Relaxed structures from a DFT study of an adlayer of Cp on Al-terminated Al3Ti(110)

They can include metastable forms and reference structures, such as a clean host or a free molecule. Learned potentials proposed many of the starting structures, and made any amorphous part.

A slab (Al88C5H5Ti24), relaxed in rev-vdW-DF2 with the first 64 atoms held:
122
Lattice="13.8447 0 0 -3.1364 13.4847 0 0 0 27.5" pbc="T T F"
Al 2.4 0.843 6
Al 9.322 0.843 6
Al 0.277 2.528 6
Al 7.2 2.528 6
Al 5.077 4.214 6
Al 11.999 4.214 6
Al 2.954 5.9 6
Al 9.877 5.9 6
Al 0.832 7.585 6
Al 7.754 7.585 6
Al -1.291 9.271 6
Al 5.631 9.271 6
Al 3.509 10.956 6
Al 10.431 10.956 6
Al 1.386 12.642 6
Al 8.309 12.642 6
Al 0 0 7.355
Ti 6.922 0 7.355
Al 4.8 1.686 7.355
Ti 11.722 1.686 7.355
Ti 2.677 3.371 7.355
Al 9.599 3.371 7.355
Al 0.554 5.057 7.355
Ti 7.477 5.057 7.355
Ti -1.568 6.742 7.355
Al 5.354 6.742 7.355
Ti 3.232 8.428 7.355
Al 10.154 8.428 7.355
Al 1.109 10.114 7.355
Ti 8.031 10.114 7.355
Ti -1.014 11.799 7.355
Al 5.909 11.799 7.355
Al 2.4 0.843 8.71
Al 9.322 0.843 8.71
Al 0.277 2.528 8.71
Al 7.2 2.528 8.71
Al 5.077 4.214 8.71
Al 11.999 4.214 8.71
Al 2.954 5.9 8.71
Al 9.877 5.9 8.71
Al 0.832 7.585 8.71
Al 7.754 7.585 8.71
Al -1.291 9.271 8.71
Al 5.631 9.271 8.71
Al 3.509 10.956 8.71
Al 10.431 10.956 8.71
Al 1.386 12.642 8.71
Al 8.309 12.642 8.71
Ti 0 0 10.066
Al 6.922 0 10.066
Ti 4.8 1.686 10.066
Al 11.722 1.686 10.066
Al 2.677 3.371 10.066
Ti 9.599 3.371 10.066
Ti 0.554 5.057 10.066
Al 7.477 5.057 10.066
Al -1.568 6.742 10.066
Ti 5.354 6.742 10.066
Al 3.232 8.428 10.066
Ti 10.154 8.428 10.066
Ti 1.109 10.114 10.066
Al 8.031 10.114 10.066
Al -1.014 11.799 10.066
Ti 5.909 11.799 10.066
Al 2.396 0.841 11.416
Al 9.316 0.842 11.42
Al 0.274 2.527 11.413
Al 7.194 2.532 11.399
Al 5.073 4.218 11.414
Al 11.998 4.21 11.411
Al 2.954 5.903 11.415
Al 9.876 5.896 11.416
Al 0.835 7.586 11.415
Al 7.755 7.585 11.415
Al -1.286 9.267 11.413
Al 5.637 9.274 11.415
Al 3.511 10.962 11.413
Al 10.437 10.951 11.398
Al 1.387 12.643 11.415
Al 8.308 12.635 11.427
Ti 6.917 0.015 12.768
Ti 11.711 1.673 12.769
Ti 2.673 3.374 12.78
Ti 7.474 5.059 12.78
Ti -1.564 6.739 12.78
Ti 3.242 8.44 12.787
Ti 8.047 10.108 12.764
Ti -1.009 11.797 12.78
Al 5.937 11.834 12.934
Al 4.789 1.689 12.957
Al 9.596 3.365 12.974
Al 0.557 5.059 12.967
Al 5.358 6.747 12.969
Al 10.161 8.418 12.959
Al 1.113 10.117 12.967
Al 10.698 13.477 12.979
Al 7.175 2.529 14.032
Al 10.445 10.935 14.03
Al 2.4 0.846 14.065
Al 0.269 2.526 14.056
Al 5.071 4.219 14.061
Al 12 4.206 14.053
Al 2.956 5.905 14.063
Al 9.88 5.9 14.066
Al 0.839 7.587 14.063
Al 7.762 7.593 14.063
Al -1.283 9.265 14.061
Al 5.651 9.288 14.063
Al 3.518 10.974 14.058
Al 1.393 12.651 14.065
Al 9.326 0.872 14.186
Al 8.324 12.637 14.201
H 5.5 12.758 16.342
C 7.752 12.658 16.38
C 6.453 13.285 16.36
H 7.904 11.589 16.54
C 9.782 1.187 16.59
C 11.844 0.204 16.666
H 8.989 1.924 16.718
H 12.919 0.056 16.761
C 11.172 1.423 16.764
H 11.632 2.396 16.924

A slab (Al88C5H5Ti24), relaxed in rev-vdW-DF2 with the first 64 atoms held:
122
Lattice="13.8447 0 0 -3.1364 13.4847 0 0 0 27.5" pbc="T T F"
Al 2.4 0.843 6
Al 9.322 0.843 6
Al 0.277 2.528 6
Al 7.2 2.528 6
Al 5.077 4.214 6
Al 11.999 4.214 6
Al 2.954 5.9 6
Al 9.877 5.9 6
Al 0.832 7.585 6
Al 7.754 7.585 6
Al -1.291 9.271 6
Al 5.631 9.271 6
Al 3.509 10.956 6
Al 10.431 10.956 6
Al 1.386 12.642 6
Al 8.309 12.642 6
Al 0 0 7.355
Ti 6.922 0 7.355
Al 4.8 1.686 7.355
Ti 11.722 1.686 7.355
Ti 2.677 3.371 7.355
Al 9.599 3.371 7.355
Al 0.554 5.057 7.355
Ti 7.477 5.057 7.355
Ti -1.568 6.742 7.355
Al 5.354 6.742 7.355
Ti 3.232 8.428 7.355
Al 10.154 8.428 7.355
Al 1.109 10.114 7.355
Ti 8.031 10.114 7.355
Ti -1.014 11.799 7.355
Al 5.909 11.799 7.355
Al 2.4 0.843 8.71
Al 9.322 0.843 8.71
Al 0.277 2.528 8.71
Al 7.2 2.528 8.71
Al 5.077 4.214 8.71
Al 11.999 4.214 8.71
Al 2.954 5.9 8.71
Al 9.877 5.9 8.71
Al 0.832 7.585 8.71
Al 7.754 7.585 8.71
Al -1.291 9.271 8.71
Al 5.631 9.271 8.71
Al 3.509 10.956 8.71
Al 10.431 10.956 8.71
Al 1.386 12.642 8.71
Al 8.309 12.642 8.71
Ti 0 0 10.066
Al 6.922 0 10.066
Ti 4.8 1.686 10.066
Al 11.722 1.686 10.066
Al 2.677 3.371 10.066
Ti 9.599 3.371 10.066
Ti 0.554 5.057 10.066
Al 7.477 5.057 10.066
Al -1.568 6.742 10.066
Ti 5.354 6.742 10.066
Al 3.232 8.428 10.066
Ti 10.154 8.428 10.066
Ti 1.109 10.114 10.066
Al 8.031 10.114 10.066
Al -1.014 11.799 10.066
Ti 5.909 11.799 10.066
Al 2.4 0.839 11.415
Al 9.323 0.846 11.416
Al 0.281 2.524 11.413
Al 7.2 2.532 11.413
Al 5.08 4.215 11.412
Al 12.005 4.21 11.4
Al 2.957 5.901 11.416
Al 9.883 5.902 11.425
Al 0.832 7.584 11.415
Al 7.754 7.592 11.42
Al -1.293 9.265 11.415
Al 5.626 9.275 11.401
Al 3.504 10.959 11.413
Al 10.426 10.953 11.413
Al 1.383 12.641 11.415
Al 8.307 12.641 11.415
Ti 6.919 0.003 12.78
Ti 11.725 1.682 12.78
Ti 2.681 3.368 12.78
Ti 7.486 5.07 12.768
Ti -1.56 6.728 12.765
Ti 3.228 8.43 12.781
Ti 8.016 10.116 12.768
Ti -1.024 11.786 12.787
Al 10.127 8.394 12.931
Al 4.798 1.683 12.967
Al 9.604 3.382 12.979
Al 0.565 5.052 12.959
Al 5.36 6.748 12.975
Al 1.105 10.109 12.968
Al 5.902 11.808 12.958
Al 10.706 13.48 12.967
Al 12.022 4.207 14.033
Al 5.625 9.293 14.035
Al 2.399 0.836 14.063
Al 9.319 0.842 14.065
Al 0.284 2.522 14.061
Al 7.2 2.537 14.055
Al 5.085 4.216 14.054
Al 2.955 5.896 14.066
Al 0.826 7.576 14.064
Al -1.303 9.248 14.063
Al 10.416 10.943 14.059
Al 3.503 10.961 14.061
Al 1.381 12.639 14.063
Al 8.301 12.633 14.065
Al 9.882 5.884 14.197
Al 7.729 7.576 14.185
C 9.713 6.523 16.364
C 8.713 7.567 16.352
H 8.925 8.636 16.365
H 10.78 6.706 16.497
C 7.459 6.954 16.617
C 9.033 5.299 16.664
H 6.509 7.476 16.73
H 9.507 4.323 16.762
C 7.664 5.563 16.786
H 6.884 4.825 16.96

A slab (Al88C5H5Ti24), relaxed in rev-vdW-DF2 with the first 64 atoms held:
122
Lattice="13.8447 0 0 -3.1364 13.4847 0 0 0 27.5" pbc="T T F"
Al 2.4 0.843 6
Al 9.322 0.843 6
Al 0.277 2.528 6
Al 7.2 2.528 6
Al 5.077 4.214 6
Al 11.999 4.214 6
Al 2.954 5.9 6
Al 9.877 5.9 6
Al 0.832 7.585 6
Al 7.754 7.585 6
Al -1.291 9.271 6
Al 5.631 9.271 6
Al 3.509 10.956 6
Al 10.431 10.956 6
Al 1.386 12.642 6
Al 8.309 12.642 6
Al 0 0 7.355
Ti 6.922 0 7.355
Al 4.8 1.686 7.355
Ti 11.722 1.686 7.355
Ti 2.677 3.371 7.355
Al 9.599 3.371 7.355
Al 0.554 5.057 7.355
Ti 7.477 5.057 7.355
Ti -1.568 6.742 7.355
Al 5.354 6.742 7.355
Ti 3.232 8.428 7.355
Al 10.154 8.428 7.355
Al 1.109 10.114 7.355
Ti 8.031 10.114 7.355
Ti -1.014 11.799 7.355
Al 5.909 11.799 7.355
Al 2.4 0.843 8.71
Al 9.322 0.843 8.71
Al 0.277 2.528 8.71
Al 7.2 2.528 8.71
Al 5.077 4.214 8.71
Al 11.999 4.214 8.71
Al 2.954 5.9 8.71
Al 9.877 5.9 8.71
Al 0.832 7.585 8.71
Al 7.754 7.585 8.71
Al -1.291 9.271 8.71
Al 5.631 9.271 8.71
Al 3.509 10.956 8.71
Al 10.431 10.956 8.71
Al 1.386 12.642 8.71
Al 8.309 12.642 8.71
Ti 0 0 10.066
Al 6.922 0 10.066
Ti 4.8 1.686 10.066
Al 11.722 1.686 10.066
Al 2.677 3.371 10.066
Ti 9.599 3.371 10.066
Ti 0.554 5.057 10.066
Al 7.477 5.057 10.066
Al -1.568 6.742 10.066
Ti 5.354 6.742 10.066
Al 3.232 8.428 10.066
Ti 10.154 8.428 10.066
Ti 1.109 10.114 10.066
Al 8.031 10.114 10.066
Al -1.014 11.799 10.066
Ti 5.909 11.799 10.066
Al 2.4 0.839 11.415
Al 9.323 0.847 11.416
Al 0.281 2.524 11.413
Al 7.2 2.532 11.412
Al 5.08 4.215 11.412
Al 12.005 4.21 11.399
Al 2.958 5.901 11.416
Al 9.883 5.901 11.426
Al 0.832 7.584 11.415
Al 7.754 7.592 11.42
Al -1.293 9.264 11.415
Al 5.626 9.275 11.4
Al 3.504 10.959 11.413
Al 10.426 10.953 11.413
Al 1.383 12.641 11.415
Al 8.307 12.641 11.415
Ti 6.919 0.003 12.78
Ti 11.725 1.681 12.78
Ti 2.681 3.368 12.78
Ti 7.486 5.07 12.768
Ti -1.559 6.728 12.765
Ti 3.228 8.43 12.78
Ti 8.016 10.116 12.768
Ti -1.023 11.786 12.787
Al 10.127 8.393 12.933
Al 4.798 1.682 12.967
Al 9.604 3.382 12.979
Al 0.565 5.052 12.959
Al 5.36 6.747 12.974
Al 1.105 10.109 12.969
Al 5.903 11.808 12.958
Al 10.706 13.479 12.967
Al 12.023 4.206 14.031
Al 5.625 9.294 14.033
Al 2.399 0.836 14.063
Al 9.319 0.842 14.065
Al 0.285 2.522 14.061
Al 7.2 2.537 14.055
Al 5.085 4.215 14.053
Al 2.955 5.896 14.066
Al 0.826 7.576 14.064
Al -1.303 9.248 14.063
Al 10.416 10.942 14.058
Al 3.503 10.961 14.061
Al 1.381 12.639 14.063
Al 8.302 12.633 14.065
Al 9.883 5.885 14.199
Al 7.728 7.575 14.185
C 9.723 6.475 16.372
C 8.773 7.562 16.357
H 9.031 8.62 16.352
H 10.795 6.611 16.522
C 7.49 7.008 16.603
C 8.985 5.282 16.666
H 6.567 7.575 16.723
H 9.413 4.285 16.762
C 7.631 5.607 16.775
H 6.816 4.906 16.942

A slab (Al88C5H5Ti24), relaxed in rev-vdW-DF2 with the first 64 atoms held:
122
Lattice="13.8447 0 0 -3.1364 13.4847 0 0 0 27.5" pbc="T T F"
Al 2.4 0.843 6
Al 9.322 0.843 6
Al 0.277 2.528 6
Al 7.2 2.528 6
Al 5.077 4.214 6
Al 11.999 4.214 6
Al 2.954 5.9 6
Al 9.877 5.9 6
Al 0.832 7.585 6
Al 7.754 7.585 6
Al -1.291 9.271 6
Al 5.631 9.271 6
Al 3.509 10.956 6
Al 10.431 10.956 6
Al 1.386 12.642 6
Al 8.309 12.642 6
Al 0 0 7.355
Ti 6.922 0 7.355
Al 4.8 1.686 7.355
Ti 11.722 1.686 7.355
Ti 2.677 3.371 7.355
Al 9.599 3.371 7.355
Al 0.554 5.057 7.355
Ti 7.477 5.057 7.355
Ti -1.568 6.742 7.355
Al 5.354 6.742 7.355
Ti 3.232 8.428 7.355
Al 10.154 8.428 7.355
Al 1.109 10.114 7.355
Ti 8.031 10.114 7.355
Ti -1.014 11.799 7.355
Al 5.909 11.799 7.355
Al 2.4 0.843 8.71
Al 9.322 0.843 8.71
Al 0.277 2.528 8.71
Al 7.2 2.528 8.71
Al 5.077 4.214 8.71
Al 11.999 4.214 8.71
Al 2.954 5.9 8.71
Al 9.877 5.9 8.71
Al 0.832 7.585 8.71
Al 7.754 7.585 8.71
Al -1.291 9.271 8.71
Al 5.631 9.271 8.71
Al 3.509 10.956 8.71
Al 10.431 10.956 8.71
Al 1.386 12.642 8.71
Al 8.309 12.642 8.71
Ti 0 0 10.066
Al 6.922 0 10.066
Ti 4.8 1.686 10.066
Al 11.722 1.686 10.066
Al 2.677 3.371 10.066
Ti 9.599 3.371 10.066
Ti 0.554 5.057 10.066
Al 7.477 5.057 10.066
Al -1.568 6.742 10.066
Ti 5.354 6.742 10.066
Al 3.232 8.428 10.066
Ti 10.154 8.428 10.066
Ti 1.109 10.114 10.066
Al 8.031 10.114 10.066
Al -1.014 11.799 10.066
Ti 5.909 11.799 10.066
Al 2.405 0.84 11.413
Al 9.328 0.846 11.414
Al 0.282 2.523 11.401
Al 7.202 2.534 11.413
Al 5.077 4.215 11.415
Al 11.999 4.207 11.423
Al 2.951 5.898 11.416
Al 9.87 5.897 11.421
Al 0.828 7.584 11.412
Al 7.748 7.589 11.401
Al -1.292 9.267 11.412
Al 5.628 9.275 11.413
Al 3.509 10.96 11.415
Al 10.431 10.953 11.416
Al 1.39 12.643 11.415
Al 8.31 12.642 11.415
Ti 6.933 0.012 12.787
Ti 11.738 1.681 12.766
Ti 2.681 3.369 12.78
Ti 7.47 5.071 12.768
Ti 12.267 6.73 12.766
Ti 3.228 8.431 12.78
Ti 8.029 10.116 12.781
Ti -1.01 11.796 12.78
Al 9.626 3.404 12.929
Al 4.804 1.69 12.968
Al 0.546 5.051 12.978
Al 5.344 6.747 12.958
Al 10.15 8.42 12.976
Al 1.111 10.116 12.968
Al 5.912 11.804 12.968
Al -3.129 13.476 12.959
Al 0.288 2.508 14.035
Al 7.732 7.588 14.036
Al 2.407 0.838 14.061
Al 9.34 0.858 14.062
Al 7.21 2.547 14.06
Al 5.084 4.223 14.064
Al 2.954 5.903 14.065
Al 0.823 7.582 14.055
Al -1.291 9.261 14.054
Al 5.626 9.276 14.061
Al 3.51 10.963 14.063
Al 10.435 10.957 14.065
Al 1.393 12.644 14.063
Al 8.316 12.65 14.064
Al 12.018 4.216 14.191
Al 9.878 5.922 14.186
C 10.092 5.071 16.349
C 11.274 4.235 16.354
H 9.069 4.697 16.398
H 11.255 3.15 16.455
C 10.516 6.399 16.634
C 12.382 5.084 16.654
H 9.861 7.265 16.737
H -0.427 4.759 16.752
C 11.917 6.401 16.793
H -1.311 7.279 16.971

A slab (Al88C5H5Ti24), relaxed in rev-vdW-DF2 with the first 64 atoms held:
122
Lattice="13.8447 0 0 -3.1364 13.4847 0 0 0 27.5" pbc="T T F"
Al 2.4 0.843 6
Al 9.322 0.843 6
Al 0.277 2.528 6
Al 7.2 2.528 6
Al 5.077 4.214 6
Al 11.999 4.214 6
Al 2.954 5.9 6
Al 9.877 5.9 6
Al 0.832 7.585 6
Al 7.754 7.585 6
Al -1.291 9.271 6
Al 5.631 9.271 6
Al 3.509 10.956 6
Al 10.431 10.956 6
Al 1.386 12.642 6
Al 8.309 12.642 6
Al 0 0 7.355
Ti 6.922 0 7.355
Al 4.8 1.686 7.355
Ti 11.722 1.686 7.355
Ti 2.677 3.371 7.355
Al 9.599 3.371 7.355
Al 0.554 5.057 7.355
Ti 7.477 5.057 7.355
Ti -1.568 6.742 7.355
Al 5.354 6.742 7.355
Ti 3.232 8.428 7.355
Al 10.154 8.428 7.355
Al 1.109 10.114 7.355
Ti 8.031 10.114 7.355
Ti -1.014 11.799 7.355
Al 5.909 11.799 7.355
Al 2.4 0.843 8.71
Al 9.322 0.843 8.71
Al 0.277 2.528 8.71
Al 7.2 2.528 8.71
Al 5.077 4.214 8.71
Al 11.999 4.214 8.71
Al 2.954 5.9 8.71
Al 9.877 5.9 8.71
Al 0.832 7.585 8.71
Al 7.754 7.585 8.71
Al -1.291 9.271 8.71
Al 5.631 9.271 8.71
Al 3.509 10.956 8.71
Al 10.431 10.956 8.71
Al 1.386 12.642 8.71
Al 8.309 12.642 8.71
Ti 0 0 10.066
Al 6.922 0 10.066
Ti 4.8 1.686 10.066
Al 11.722 1.686 10.066
Al 2.677 3.371 10.066
Ti 9.599 3.371 10.066
Ti 0.554 5.057 10.066
Al 7.477 5.057 10.066
Al -1.568 6.742 10.066
Ti 5.354 6.742 10.066
Al 3.232 8.428 10.066
Ti 10.154 8.428 10.066
Ti 1.109 10.114 10.066
Al 8.031 10.114 10.066
Al -1.014 11.799 10.066
Ti 5.909 11.799 10.066
Al 2.396 0.841 11.416
Al 9.316 0.842 11.42
Al 0.274 2.527 11.413
Al 7.194 2.532 11.4
Al 5.073 4.218 11.413
Al 11.998 4.21 11.411
Al 2.954 5.903 11.415
Al 9.876 5.896 11.416
Al 0.835 7.586 11.415
Al 7.755 7.585 11.415
Al -1.286 9.267 11.413
Al 5.637 9.274 11.415
Al 3.511 10.962 11.413
Al 10.437 10.951 11.398
Al 1.387 12.643 11.415
Al 8.308 12.635 11.427
Ti 6.917 0.015 12.768
Ti 11.711 1.673 12.769
Ti 2.673 3.374 12.78
Ti 7.474 5.059 12.78
Ti -1.564 6.739 12.78
Ti 3.242 8.44 12.787
Ti 8.047 10.108 12.764
Ti -1.009 11.797 12.78
Al 5.937 11.834 12.934
Al 4.789 1.689 12.957
Al 9.596 3.365 12.974
Al 0.557 5.059 12.967
Al 5.358 6.747 12.969
Al 10.161 8.418 12.959
Al 1.114 10.117 12.967
Al 10.698 13.477 12.979
Al 7.175 2.529 14.032
Al 10.445 10.935 14.03
Al 2.4 0.846 14.065
Al 0.269 2.526 14.055
Al 5.071 4.218 14.061
Al 12 4.206 14.053
Al 2.956 5.905 14.063
Al 9.88 5.899 14.066
Al 0.839 7.587 14.063
Al 7.762 7.593 14.064
Al -1.282 9.264 14.061
Al 5.652 9.288 14.063
Al 3.519 10.974 14.058
Al 1.394 12.65 14.065
Al 9.326 0.872 14.186
Al 8.324 12.637 14.201
H 5.495 12.774 16.346
C 7.746 12.659 16.379
C 6.452 13.295 16.361
H 7.891 11.589 16.538
C 9.791 1.195 16.592
C 11.846 0.198 16.665
H 9.004 1.939 16.719
H 12.92 0.042 16.76
C 11.183 1.422 16.765
H 11.649 2.391 16.925

A slab (Al88C10H10Ti24), relaxed in rev-vdW-DF2 with the first 64 atoms held:
132
Lattice="13.8447 0 0 -3.1364 13.4847 0 0 0 27.5" pbc="T T F"
Al 2.4 0.843 6
Al 9.322 0.843 6
Al 0.277 2.528 6
Al 7.2 2.528 6
Al 5.077 4.214 6
Al 11.999 4.214 6
Al 2.954 5.9 6
Al 9.877 5.9 6
Al 0.832 7.585 6
Al 7.754 7.585 6
Al -1.291 9.271 6
Al 5.631 9.271 6
Al 3.509 10.956 6
Al 10.431 10.956 6
Al 1.386 12.642 6
Al 8.309 12.642 6
Al 0 0 7.355
Ti 6.922 0 7.355
Al 4.8 1.686 7.355
Ti 11.722 1.686 7.355
Ti 2.677 3.371 7.355
Al 9.599 3.371 7.355
Al 0.554 5.057 7.355
Ti 7.477 5.057 7.355
Ti -1.568 6.742 7.355
Al 5.354 6.742 7.355
Ti 3.232 8.428 7.355
Al 10.154 8.428 7.355
Al 1.109 10.114 7.355
Ti 8.031 10.114 7.355
Ti -1.014 11.799 7.355
Al 5.909 11.799 7.355
Al 2.4 0.843 8.71
Al 9.322 0.843 8.71
Al 0.277 2.528 8.71
Al 7.2 2.528 8.71
Al 5.077 4.214 8.71
Al 11.999 4.214 8.71
Al 2.954 5.9 8.71
Al 9.877 5.9 8.71
Al 0.832 7.585 8.71
Al 7.754 7.585 8.71
Al -1.291 9.271 8.71
Al 5.631 9.271 8.71
Al 3.509 10.956 8.71
Al 10.431 10.956 8.71
Al 1.386 12.642 8.71
Al 8.309 12.642 8.71
Ti 0 0 10.066
Al 6.922 0 10.066
Ti 4.8 1.686 10.066
Al 11.722 1.686 10.066
Al 2.677 3.371 10.066
Ti 9.599 3.371 10.066
Ti 0.554 5.057 10.066
Al 7.477 5.057 10.066
Al -1.568 6.742 10.066
Ti 5.354 6.742 10.066
Al 3.232 8.428 10.066
Ti 10.154 8.428 10.066
Ti 1.109 10.114 10.066
Al 8.031 10.114 10.066
Al -1.014 11.799 10.066
Ti 5.909 11.799 10.066
Al 2.393 0.85 11.397
Al 9.323 0.837 11.412
Al 0.276 2.534 11.411
Al 7.206 2.521 11.398
Al 5.084 4.213 11.421
Al 12.002 4.218 11.417
Al 2.956 5.907 11.418
Al 9.88 5.899 11.416
Al 0.832 7.593 11.403
Al 7.756 7.576 11.413
Al -1.293 9.28 11.412
Al 5.632 9.263 11.4
Al 3.507 10.949 11.422
Al 10.428 10.957 11.416
Al 1.379 12.644 11.419
Al 8.305 12.637 11.417
Ti 11.722 1.685 12.778
Ti 2.684 3.386 12.769
Ti 7.488 5.039 12.763
Ti -1.562 6.756 12.786
Ti 3.232 8.426 12.751
Ti 8.025 10.099 12.786
Ti -1.024 11.816 12.765
Ti 3.778 13.469 12.772
Al 5.336 6.703 12.924
Al 1.128 10.153 12.927
Al 13.832 0.001 12.96
Al 4.8 1.687 12.984
Al 9.612 3.369 12.961
Al 0.565 5.067 12.985
Al 10.154 8.427 12.969
Al 5.895 11.787 12.986
Al 2.375 0.852 14.025
Al 7.223 2.516 14.026
Al 0.842 7.623 14.038
Al 5.626 9.235 14.033
Al 9.322 0.835 14.055
Al 0.278 2.535 14.054
Al 12 4.216 14.066
Al 9.876 5.892 14.065
Al 7.752 7.561 14.06
Al -1.289 9.292 14.058
Al 10.433 10.963 14.066
Al 8.308 12.639 14.066
Al 5.087 4.198 14.184
Al 2.944 5.904 14.183
Al 3.514 10.944 14.194
Al 1.379 12.664 14.18
C 4.903 4.984 16.347
H 5.944 5.303 16.417
C 3.77 5.883 16.354
H 3.848 6.968 16.422
C 2.862 10.965 16.373
H 0.621 11.201 16.351
C 1.604 11.671 16.353
H 2.949 9.887 16.509
C 4.403 3.682 16.641
C 1.883 13.041 16.603
H 4.269 0.339 16.719
H 5.011 2.782 16.738
C 2.616 5.102 16.652
C 3.878 11.93 16.669
C 3.007 3.758 16.797
H 1.601 5.487 16.754
H 4.942 11.715 16.767
C 3.282 13.19 16.779
H 6.941 0.645 16.944
H 2.338 2.919 16.975

A slab (Al88C10H10Ti24), relaxed in rev-vdW-DF2 with the first 64 atoms held:
132
Lattice="13.8447 0 0 -3.1364 13.4847 0 0 0 27.5" pbc="T T F"
Al 2.4 0.843 6
Al 9.322 0.843 6
Al 0.277 2.528 6
Al 7.2 2.528 6
Al 5.077 4.214 6
Al 11.999 4.214 6
Al 2.954 5.9 6
Al 9.877 5.9 6
Al 0.832 7.585 6
Al 7.754 7.585 6
Al -1.291 9.271 6
Al 5.631 9.271 6
Al 3.509 10.956 6
Al 10.431 10.956 6
Al 1.386 12.642 6
Al 8.309 12.642 6
Al 0 0 7.355
Ti 6.922 0 7.355
Al 4.8 1.686 7.355
Ti 11.722 1.686 7.355
Ti 2.677 3.371 7.355
Al 9.599 3.371 7.355
Al 0.554 5.057 7.355
Ti 7.477 5.057 7.355
Ti -1.568 6.742 7.355
Al 5.354 6.742 7.355
Ti 3.232 8.428 7.355
Al 10.154 8.428 7.355
Al 1.109 10.114 7.355
Ti 8.031 10.114 7.355
Ti -1.014 11.799 7.355
Al 5.909 11.799 7.355
Al 2.4 0.843 8.71
Al 9.322 0.843 8.71
Al 0.277 2.528 8.71
Al 7.2 2.528 8.71
Al 5.077 4.214 8.71
Al 11.999 4.214 8.71
Al 2.954 5.9 8.71
Al 9.877 5.9 8.71
Al 0.832 7.585 8.71
Al 7.754 7.585 8.71
Al -1.291 9.271 8.71
Al 5.631 9.271 8.71
Al 3.509 10.956 8.71
Al 10.431 10.956 8.71
Al 1.386 12.642 8.71
Al 8.309 12.642 8.71
Ti 0 0 10.066
Al 6.922 0 10.066
Ti 4.8 1.686 10.066
Al 11.722 1.686 10.066
Al 2.677 3.371 10.066
Ti 9.599 3.371 10.066
Ti 0.554 5.057 10.066
Al 7.477 5.057 10.066
Al -1.568 6.742 10.066
Ti 5.354 6.742 10.066
Al 3.232 8.428 10.066
Ti 10.154 8.428 10.066
Ti 1.109 10.114 10.066
Al 8.031 10.114 10.066
Al -1.014 11.799 10.066
Ti 5.909 11.799 10.066
Al 2.393 0.85 11.395
Al 9.324 0.837 11.412
Al 0.276 2.534 11.411
Al 7.206 2.521 11.396
Al 5.084 4.212 11.424
Al 12.002 4.218 11.417
Al 2.955 5.906 11.416
Al 9.88 5.899 11.415
Al 0.832 7.593 11.403
Al 7.756 7.575 11.414
Al -1.293 9.28 11.412
Al 5.632 9.263 11.397
Al 3.509 10.95 11.424
Al 10.428 10.957 11.416
Al 1.38 12.646 11.42
Al 8.304 12.636 11.417
Ti 11.722 1.685 12.778
Ti 2.683 3.386 12.769
Ti 7.489 5.039 12.762
Ti -1.561 6.756 12.786
Ti 3.232 8.424 12.751
Ti 8.026 10.099 12.785
Ti -1.023 11.817 12.765
Ti 3.778 13.468 12.774
Al 5.335 6.7 12.926
Al 1.131 10.157 12.935
Al 13.831 0 12.959
Al 4.8 1.69 12.983
Al 9.613 3.369 12.961
Al 0.564 5.067 12.982
Al 10.155 8.427 12.97
Al 5.895 11.785 12.986
Al 2.373 0.852 14.021
Al 7.224 2.514 14.023
Al 0.847 7.626 14.038
Al 5.63 9.233 14.025
Al 9.324 0.835 14.055
Al 0.277 2.535 14.053
Al 12.001 4.216 14.067
Al 9.877 5.892 14.065
Al 7.752 7.557 14.062
Al -1.288 9.292 14.057
Al 10.434 10.962 14.066
Al 8.309 12.638 14.066
Al 5.091 4.202 14.192
Al 2.939 5.899 14.178
Al 3.515 10.938 14.201
Al 1.381 12.669 14.185
H 0.765 10.908 16.341
C 4.928 4.833 16.361
C 3.925 5.874 16.356
H 4.138 6.942 16.366
C 3.015 10.975 16.406
C 1.678 11.501 16.378
H 5.995 5.018 16.493
C 2.674 5.259 16.623
H 3.245 9.924 16.583
C 1.765 12.905 16.563
H 4.051 0.086 16.709
C 4.25 3.607 16.658
H 1.722 5.779 16.734
C 3.896 12.079 16.666
C 3.139 13.246 16.737
H 4.728 2.632 16.751
C 2.881 3.868 16.786
H 4.98 12.011 16.757
H 6.666 0.767 16.875
H 2.102 3.129 16.957
